Relaxed structures from a DFT study of these cases:
- a Si dangling bond (backed by three O) with added Cl near the interface of SiO2 on Si(001)
- a Si dangling bond (backed by three O) near the interface of SiO2 on Si(001)

They can include metastable forms and reference structures, such as a clean host or a free molecule. Learned potentials proposed many of the starting structures, and made any amorphous part.

A periodic cell (ClH5O86Si166), relaxed in r2SCAN:
258
Lattice="12.1738 0 0 0 12.1738 0 -0.3008 0.1299 29.8115" pbc="T T T"
O 0.971 8.323 0.003
O 5.978 6.069 0.101
Si 9.366 11.247 0.11
O 3.814 1.388 0.209
Si 2.466 8.944 0.403
Si 2.265 0.922 0.541
O 10.424 10.086 0.476
Si 4.489 5.55 0.639
Si 11.733 7.674 0.636
Si 7.121 10.565 0.628
Si 5.294 1.92 0.695
Si 11.914 3.909 0.729
Si 7.465 6.616 0.673
Si 9.565 3.282 0.889
O 9.885 0.303 1.011
Si 2.329 10.979 1.679
Si 3.524 7.338 1.825
Si 6.119 0.079 1.922
Si 1.121 2.435 1.948
Si 7.209 8.588 1.932
Si 10.913 9.431 1.923
Si 8.419 4.964 2.034
Si 12.108 5.866 1.985
Si 4.828 3.734 2.069
Si 9.668 1.394 2.216
Si 4.179 11.561 3.146
Si 5.33 8.011 3.241
Si 0.52 10.418 3.163
Si 2.924 3.142 3.315
Si 1.77 6.641 3.261
Si 9.045 9.095 3.33
Si 7.809 0.691 3.432
Si 11.586 1.784 3.448
Si 6.648 4.285 3.41
Si 10.252 5.555 3.386
Si 1.129 8.551 4.543
Si 3.55 1.222 4.562
Si 5.997 6.181 4.642
Si 4.756 9.806 4.629
Si 10.88 3.68 4.694
Si 2.37 4.919 4.724
Si 8.446 10.964 4.669
Si -0.044 12.111 4.722
Si 7.209 2.483 4.788
Si 9.656 7.345 4.759
Si 1.783 0.613 6.018
Si 5.335 1.838 6.021
Si 0.524 4.309 6.047
Si 4.206 5.533 6.04
Si 11.525 7.974 6.02
Si 2.933 9.16 5.973
Si 6.598 10.373 6.012
Si 10.265 11.56 6.046
Si 9.068 3.076 6.079
Si 7.804 6.74 6.059
Si 9.672 1.233 7.399
Si 1.146 2.459 7.369
Si 4.779 3.681 7.383
Si 8.431 4.907 7.413
Si -0.07 6.139 7.392
Si 3.57 7.359 7.38
Si 7.208 8.565 7.41
Si 10.881 9.76 7.419
Si 2.36 10.97 7.383
Si 5.988 12.199 7.38
Si 7.824 0.645 8.735
Si 11.496 1.863 8.745
Si 2.958 3.084 8.741
Si 10.271 5.527 8.749
Si 1.755 6.732 8.749
Si 4.174 11.579 8.749
Si 6.602 4.279 8.759
Si 5.391 7.946 8.769
Si 9.044 9.151 8.773
Si 0.531 10.4 8.759
Si -0.075 0.059 10.12
Si 3.563 1.252 10.094
Si 7.234 2.466 10.116
Si 10.899 3.699 10.107
Si 2.374 4.906 10.114
Si 5.988 6.101 10.134
Si 9.637 7.31 10.136
Si 1.124 8.555 10.095
Si 4.787 9.773 10.12
Si 8.436 11.005 10.102
Si 5.392 1.853 11.449
Si 2.949 9.144 11.445
Si 1.746 0.668 11.484
Si 9.063 3.111 11.469
Si 0.567 4.286 11.474
Si 4.171 5.503 11.523
Si 7.815 6.686 11.512
Si 11.477 7.933 11.458
Si 6.613 10.405 11.466
Si 10.257 11.636 11.46
Si 5.998 0.059 12.833
Si 9.678 1.309 12.828
Si -0.034 6.112 12.813
Si 7.19 8.557 12.793
Si 10.829 9.773 12.769
Si 2.333 10.968 12.771
Si 1.186 2.493 12.893
Si 4.809 3.646 12.853
Si 8.448 4.872 12.923
Si 3.532 7.356 12.859
Si 8.991 9.206 14.128
Si 0.497 10.33 14.088
Si 4.143 11.559 14.134
Si 7.828 0.759 14.174
Si 11.495 1.918 14.216
Si 10.357 5.525 14.194
Si 5.375 7.986 14.171
Si 3.048 3.025 14.288
Si 6.582 4.23 14.285
Si 1.734 6.708 14.256
Si 9.724 7.414 15.45
Si 8.368 11.074 15.447
Si -0.104 12.161 15.41
Si 5.979 6.168 15.491
Si 3.591 1.114 15.624
Si 10.93 3.729 15.646
Si 2.505 4.904 15.607
Si 1.048 8.559 15.566
Si 4.773 9.79 15.557
Si 7.156 2.404 15.769
Si 7.941 6.602 16.657
Si 10.282 11.453 16.726
Si 1.77 0.124 16.793
Si 2.826 9.369 16.827
Si 6.439 10.932 16.789
Si 8.902 3.573 16.906
Si 0.684 4.354 16.943
Si 11.254 8.477 16.907
Si 5.532 1.05 17.007
Si 4.305 5.589 17.016
O 8.307 5.084 17.156
O 10.737 9.975 17.27
O 2.323 10.847 17.317
O 0.407 5.814 17.613
H 4.791 4.364 17.722
H 10.04 0.175 17.888
O 7.828 7.64 17.91
O 1.241 0.812 18.17
O 1.037 3.396 18.221
O 3.057 8.435 18.166
O 6.877 10.174 18.193
O 9.265 3.13 18.443
O 11.356 7.871 18.422
Si 4.125 7.305 18.662
Si 7.01 8.683 18.824
Si 11.744 6.378 18.876
Si 1.571 2.117 19.047
O 10.412 5.494 19.049
O 5.516 8.092 18.976
Si 4.582 1.339 19.204
O 3.184 2.197 19.244
Si 9.684 4.172 19.623
O 4.252 12.007 19.798
O 3.717 6.656 20.101
O 5.602 2.09 20.215
O 0.487 6.391 20.189
O 7.825 8.806 20.211
O 8.396 4.657 20.44
O 0.78 1.991 20.455
O 10.751 3.422 20.541
Cl 1.605 10.801 20.607
O 6.052 5.716 20.815
O 10.592 0.864 21.131
O 8.001 1.462 21.07
O 8.718 11.136 21.115
Si 3.49 11.398 21.098
Si 11.534 2.193 21.199
Si 4.669 6.353 21.383
Si 6.556 2.019 21.519
Si 7.259 4.929 21.533
Si 8.132 9.687 21.532
Si 9.111 0.431 21.64
H 1.902 8.702 21.587
Si 0.58 6.899 21.717
O 4.234 10.114 21.701
O 11.356 7.648 22.042
O 1.854 7.841 22.019
O 6.729 3.509 22.118
O 3.363 0.365 22.223
O 5.06 7.698 22.185
O 3.983 5.242 22.337
O 6.74 9.808 22.337
O 9.222 9.022 22.5
Si 5.254 9.24 22.599
O 5.881 1.065 22.657
O 11.774 2.619 22.742
O 0.745 5.593 22.651
O 7.777 5.832 22.776
Si 4.359 1.141 23.233
O 3.915 2.684 23.18
O 9.972 4.555 23.209
Si 10.415 8.224 23.211
O 9.024 0.513 23.256
Si 3.875 4.232 23.592
Si 10.992 3.486 23.866
Si 8.962 5.641 23.861
O 9.761 7.024 24.09
Si 1.064 5.262 24.196
O 11.3 9.142 24.219
O 4.986 9.418 24.194
O 2.454 4.473 24.313
O 11.293 0.223 24.459
Si 9.838 0.912 24.586
O 4.255 0.443 24.695
O 5.047 4.505 24.684
O 10.073 2.5 24.755
O -0.099 4.281 24.767
O 1.121 6.636 25.027
O 1.699 11.992 24.955
O 4.805 7.042 25.133
O 8.399 5.114 25.271
Si 5.437 8.493 25.453
O 7.064 8.479 25.6
Si 0.221 12.151 25.602
Si 11.183 9.369 25.829
Si 3.085 12.266 25.763
O 9.05 0.415 25.883
Si 4.949 5.611 25.864
O 9.588 9.42 26.085
O -0.238 10.741 26.296
Si 1.115 7.359 26.471
O 2.263 8.502 26.487
O 0.314 1.31 26.561
O 11.864 8.126 26.632
Si 8.075 9.251 26.614
O 2.909 1.383 26.735
Si 7.753 5.065 26.744
O 3.302 10.989 26.723
O 3.679 5.245 26.773
O 6.285 5.738 26.753
O 7.449 10.733 26.82
O 4.819 8.964 26.879
O 7.459 3.541 27.176
Si 3.32 9.462 27.248
Si 8.271 12.08 27.18
Si 1.555 1.92 27.456
O 1.751 3.54 27.614
O 1.382 6.198 27.589
O 7.266 1.024 27.752
Si 2.476 4.998 27.814
O 8.735 5.858 27.767
O 8.177 8.457 28.015
Si 7.284 2.506 28.397
O 9.323 11.722 28.355
Si 8.742 7.141 28.792
O 3.014 9.368 28.836
O 1.267 1.205 28.884
H -0.158 4.281 29.133
O 5.891 2.606 29.235
H 6.032 10.479 29.196
O 8.559 2.787 29.344
O 3.157 5.149 29.279
O 10.271 7.414 29.323

A periodic cell (ClH5O86Si166), relaxed in HSE06:
258
Lattice="12.1738 0 0 0 12.1738 0 -0.3008 0.1299 29.8115" pbc="T T T"
O 0.968 8.326 0.035
O 5.982 6.08 0.132
Si 9.373 11.259 0.134
O 3.821 1.376 0.251
Si 2.463 8.948 0.418
O 10.435 10.111 0.513
Si 2.27 0.921 0.571
Si 4.493 5.557 0.649
Si 5.301 1.913 0.719
Si 7.468 6.623 0.698
Si 11.728 7.681 0.659
Si 7.132 10.569 0.657
Si 11.912 3.911 0.767
Si 9.566 3.293 0.926
O 9.873 0.325 1.024
Si 2.332 10.979 1.703
Si 3.524 7.342 1.837
Si 6.122 0.077 1.95
Si 10.916 9.437 1.948
Si 1.123 2.435 1.974
Si 12.106 5.873 2.009
Si 7.212 8.594 1.956
Si 4.829 3.738 2.078
Si 8.42 4.974 2.062
Si 9.665 1.401 2.24
Si 0.526 10.417 3.185
Si 4.18 11.559 3.164
Si 2.928 3.146 3.328
Si 1.773 6.645 3.275
Si 5.329 8.013 3.255
Si 6.646 4.288 3.425
Si 10.254 5.561 3.409
Si 9.047 9.096 3.351
Si 7.81 0.691 3.455
Si 11.588 1.782 3.466
Si 3.551 1.224 4.571
Si 1.133 8.551 4.558
Si 4.756 9.806 4.644
Si 10.881 3.681 4.704
Si 2.372 4.921 4.734
Si 5.996 6.184 4.652
Si 8.447 10.964 4.686
Si -0.043 12.11 4.738
Si 7.207 2.487 4.802
Si 9.658 7.349 4.778
Si 1.785 0.615 6.025
Si 5.333 1.839 6.029
Si 4.207 5.535 6.048
Si 11.529 7.977 6.031
Si 2.934 9.161 5.985
Si 6.598 10.373 6.022
Si 9.068 3.078 6.086
Si 0.525 4.31 6.053
Si 7.803 6.741 6.068
Si 10.265 11.561 6.058
Si 9.671 1.235 7.402
Si 1.146 2.46 7.371
Si 4.779 3.682 7.386
Si 8.431 4.909 7.417
Si -0.07 6.139 7.396
Si 3.571 7.359 7.386
Si 7.207 8.565 7.416
Si 10.882 9.761 7.426
Si 2.36 10.972 7.387
Si 5.987 12.201 7.383
Si 7.823 0.646 8.734
Si 11.496 1.865 8.743
Si 2.958 3.085 8.74
Si 10.272 5.528 8.748
Si 1.755 6.732 8.749
Si 4.174 11.58 8.749
Si 6.601 4.279 8.758
Si 5.391 7.946 8.771
Si 9.044 9.151 8.775
Si 0.532 10.403 8.76
Si -0.076 0.063 10.115
Si 3.562 1.253 10.09
Si 7.232 2.467 10.111
Si 10.898 3.7 10.103
Si 2.373 4.905 10.109
Si 5.988 6.099 10.13
Si 9.636 7.309 10.132
Si 1.123 8.556 10.089
Si 4.787 9.774 10.115
Si 8.436 11.006 10.097
Si 5.391 1.855 11.441
Si 11.476 7.934 11.448
Si 2.948 9.146 11.435
Si 1.744 0.671 11.476
Si 9.062 3.112 11.459
Si 0.567 4.285 11.465
Si 4.17 5.503 11.514
Si 7.815 6.683 11.503
Si 6.612 10.407 11.456
Si 10.256 11.639 11.451
Si 5.999 0.062 12.82
Si 9.676 1.31 12.817
Si 4.805 3.646 12.842
Si -0.036 6.111 12.798
Si 3.53 7.356 12.842
Si 7.188 8.558 12.774
Si 10.829 9.775 12.753
Si 2.33 10.969 12.755
Si 1.184 2.493 12.883
Si 8.445 4.869 12.912
Si 5.374 7.987 14.147
Si 8.989 9.21 14.104
Si 0.496 10.33 14.071
Si 4.141 11.563 14.111
Si 7.825 0.763 14.16
Si 11.493 1.917 14.202
Si 10.355 5.522 14.175
Si 1.733 6.708 14.235
Si 3.045 3.027 14.275
Si 6.578 4.227 14.271
Si 9.721 7.416 15.418
Si 8.369 11.075 15.424
Si -0.105 12.159 15.392
Si 5.977 6.17 15.466
Si 1.05 8.557 15.543
Si 4.77 9.793 15.524
Si 3.589 1.11 15.602
Si 10.927 3.729 15.629
Si 2.499 4.909 15.588
Si 7.148 2.404 15.755
Si 7.939 6.608 16.626
Si 10.283 11.443 16.703
Si 1.772 0.115 16.77
Si 2.832 9.365 16.799
Si 6.434 10.933 16.754
Si 8.895 3.58 16.883
Si 0.684 4.348 16.927
Si 11.253 8.468 16.873
Si 5.524 1.042 16.988
Si 4.306 5.588 16.987
O 8.305 5.091 17.117
O 10.74 9.965 17.233
O 2.329 10.84 17.286
O 0.402 5.794 17.616
H 4.789 4.357 17.68
H 10.043 0.154 17.873
O 7.83 7.65 17.874
O 3.075 8.428 18.13
O 1.25 0.798 18.15
O 1.054 3.373 18.181
O 6.864 10.171 18.155
O 9.244 3.143 18.422
O 11.347 7.859 18.385
Si 4.137 7.3 18.635
Si 7.012 8.687 18.791
Si 11.731 6.375 18.862
O 5.528 8.082 18.948
Si 1.573 2.103 19.025
O 10.4 5.493 19.042
Si 4.579 1.319 19.198
O 3.184 2.179 19.233
Si 9.674 4.171 19.608
O 4.243 11.997 19.808
O 3.735 6.649 20.073
O 5.61 2.058 20.201
O 0.46 6.406 20.181
O 7.828 8.825 20.175
O 0.768 1.986 20.424
O 8.398 4.654 20.442
O 10.741 3.406 20.509
Cl 1.602 10.811 20.624
O 6.067 5.725 20.817
O 10.586 0.86 21.129
O 7.995 1.442 21.091
O 8.723 11.129 21.126
Si 3.487 11.399 21.113
Si 11.527 2.188 21.177
Si 4.673 6.351 21.365
Si 6.549 2.004 21.515
Si 7.26 4.919 21.531
Si 8.125 9.679 21.512
H 1.851 8.74 21.585
Si 9.115 0.421 21.653
Si 0.565 6.916 21.705
O 4.224 10.117 21.723
O 11.345 7.656 22.046
O 1.832 7.866 21.987
O 6.717 3.5 22.092
O 3.361 0.366 22.235
O 5.039 7.694 22.178
O 3.988 5.232 22.307
O 6.73 9.79 22.306
O 9.201 9.001 22.482
O 0.746 5.614 22.64
Si 5.249 9.23 22.598
O 5.869 1.07 22.663
O 11.77 2.624 22.714
O 7.771 5.797 22.791
Si 4.352 1.148 23.244
O 3.909 2.688 23.186
O 9.976 4.553 23.216
Si 10.394 8.22 23.208
O 9.043 0.503 23.268
Si 3.878 4.241 23.574
Si 11.002 3.483 23.851
Si 8.961 5.628 23.87
O 9.742 7.02 24.081
Si 1.069 5.272 24.177
O 11.265 9.142 24.221
O 5.007 9.403 24.195
O 2.461 4.495 24.289
O 11.304 0.23 24.482
Si 9.849 0.913 24.597
O 4.246 0.456 24.708
O 10.091 2.5 24.745
O -0.081 4.276 24.741
O 5.048 4.523 24.662
O 1.125 6.637 25.022
O 1.7 11.996 24.975
O 4.806 7.046 25.164
O 8.417 5.106 25.29
Si 5.439 8.498 25.471
O 7.061 8.492 25.635
Si 0.225 12.145 25.625
Si 11.178 9.36 25.832
Si 3.084 12.272 25.78
O 9.064 0.427 25.898
Si 4.952 5.603 25.862
O 9.591 9.407 26.115
O -0.238 10.729 26.296
Si 1.123 7.354 26.465
O 2.264 8.5 26.498
O 0.322 1.292 26.598
O 11.873 8.118 26.622
Si 8.079 9.259 26.643
O 6.29 5.721 26.744
O 3.295 10.992 26.734
O 2.912 1.381 26.758
Si 7.762 5.065 26.757
O 3.692 5.209 26.772
O 7.47 10.747 26.84
O 4.81 8.979 26.886
O 7.471 3.548 27.207
Si 8.292 12.091 27.199
Si 3.311 9.467 27.259
Si 1.561 1.915 27.483
O 1.757 3.535 27.638
O 1.4 6.188 27.575
O 7.293 1.037 27.772
Si 2.49 4.991 27.816
O 8.727 5.874 27.78
O 8.174 8.466 28.044
Si 7.296 2.513 28.426
O 9.333 11.728 28.379
Si 8.74 7.148 28.812
O 3.001 9.374 28.846
O 1.28 1.209 28.914
H -0.165 4.276 29.169
H 6.042 10.484 29.228
O 5.901 2.588 29.26
O 3.171 5.168 29.277
O 8.559 2.813 29.379
O 10.265 7.42 29.351
